Relaxed structures: V2Mn3CoSn2

In V2Mn3CoSn2, every Sn atom was replaced by Ga or Ge. Each began in the structure of V2Mn3CoSn2, and the atoms and the lattice relaxed within its symmetry.

V2Mn3CoSn2 (R3m), relaxed in PBEsol (our DFT code):
{"group": "R3m", "cell": {"a": 4.187, "c": 20.481}, "sites": [["Co", "3a", 0, 0, 0.3777], ["Mn", "3a", 0, 0, 0.1272], ["Mn", "3a", 0, 0, 0.6291], ["Mn", "3a", 0, 0, 0.8789], ["Sn", "3a", 0, 0, 0.2527], ["Sn", "3a", 0, 0, 0.753], ["V", "3a", 0, 0, 0.5036], ["V", "3a", 0, 0, 0.9984]]}

V2Mn3CoGa2 (R3m), spin-polarized, relaxed in PBEsol (our DFT code):
{"group": "R3m", "cell": {"a": 4.029, "c": 19.765}, "sites": [["Co", "3a", 0, 0, 0.3777], ["Ga", "3a", 0, 0, 0.2535], ["Ga", "3a", 0, 0, 0.7517], ["Mn", "3a", 0, 0, 0.1283], ["Mn", "3a", 0, 0, 0.6274], ["Mn", "3a", 0, 0, 0.8772], ["V", "3a", 0, 0, 0.0009], ["V", "3a", 0, 0, 0.5039]]}

V2Mn3CoGa2 (R3m), spin-polarized, relaxed in r2SCAN (VASP) (doubtful):
{"group": "R3m", "cell": {"a": 4.241, "c": 20.647}, "sites": [["Co", "3a", 0, 0, 0.6235], ["Ga", "3a", 0, 0, 0.2493], ["Ga", "3a", 0, 0, 0.7447], ["Mn", "3a", 0, 0, 0.1204], ["Mn", "3a", 0, 0, 0.3739], ["Mn", "3a", 0, 0, 0.8717], ["V", "3a", 0, 0, 0.4989], ["V", "3a", 0, 0, 0.997]]}

V2Mn3CoGe2 (R3m), relaxed in r2SCAN (VASP):
{"group": "R3m", "cell": {"a": 4.026, "c": 19.711}, "sites": [["Co", "3a", 0, 0, 0.3775], ["Ge", "3a", 0, 0, 0.2516], ["Ge", "3a", 0, 0, 0.7538], ["Mn", "3a", 0, 0, 0.126], ["Mn", "3a", 0, 0, 0.6299], ["Mn", "3a", 0, 0, 0.8784], ["V", "3a", 0, 0, 0.5038], ["V", "3a", 0, 0, 0.9997]]}

V2Mn3CoGe2 (R3m), held on the lattice of V2Mn3CoSn2, relaxed in PBEsol (our DFT code):
{"group": "R3m", "cell": {"a": 4.187, "c": 20.481}, "sites": [["Co", "3a", 0, 0, 0.3778], ["Ge", "3a", 0, 0, 0.2521], ["Ge", "3a", 0, 0, 0.754], ["Mn", "3a", 0, 0, 0.1276], ["Mn", "3a", 0, 0, 0.6298], ["Mn", "3a", 0, 0, 0.8796], ["V", "3a", 0, 0, 0.5031], ["V", "3a", 0, 0, 0.9968]]}

V2Mn3CoGe2 (R3m), held on the lattice of V2Mn3CoSn2, relaxed in r2SCAN (VASP):
{"group": "R3m", "cell": {"a": 4.209, "c": 20.605}, "sites": [["Co", "3a", 0, 0, 0.6225], ["Ge", "3a", 0, 0, 0.2458], ["Ge", "3a", 0, 0, 0.7486], ["Mn", "3a", 0, 0, 0.1211], ["Mn", "3a", 0, 0, 0.3701], ["Mn", "3a", 0, 0, 0.8735], ["V", "3a", 0, 0, 0.0016], ["V", "3a", 0, 0, 0.4961]]}
